Relaxed structures from a DFT study of gaseous SbF2; name: antimony difluoride

They can include metastable forms and fragments. An ion may have rearranged or come apart. Learned potentials proposed many of the starting structures.

The neutral form of SbF2 (2 F and 1 Sb atoms, doublet), relaxed in ωB97X-D3(BJ):
3
pbc="F F F"
Sb -0.373 0.43 -0.64
F -0.891 0.108 1.166
F 1.265 -0.538 -0.526

The cation of SbF2 (2 F and 1 Sb atoms, charge +1, singlet), relaxed in ωB97X-D3(BJ):
3
pbc="F F F"
Sb -0.394 0.349 -0.629
F -0.849 0.129 1.137
F 1.243 -0.478 -0.508

The anion of SbF2 (2 F and 1 Sb atoms, charge -1, singlet), relaxed in ωB97X-D3(BJ):
3
pbc="F F F"
Sb -0.345 0.429 -0.722
F -0.981 0.179 1.145
F 1.326 -0.608 -0.423
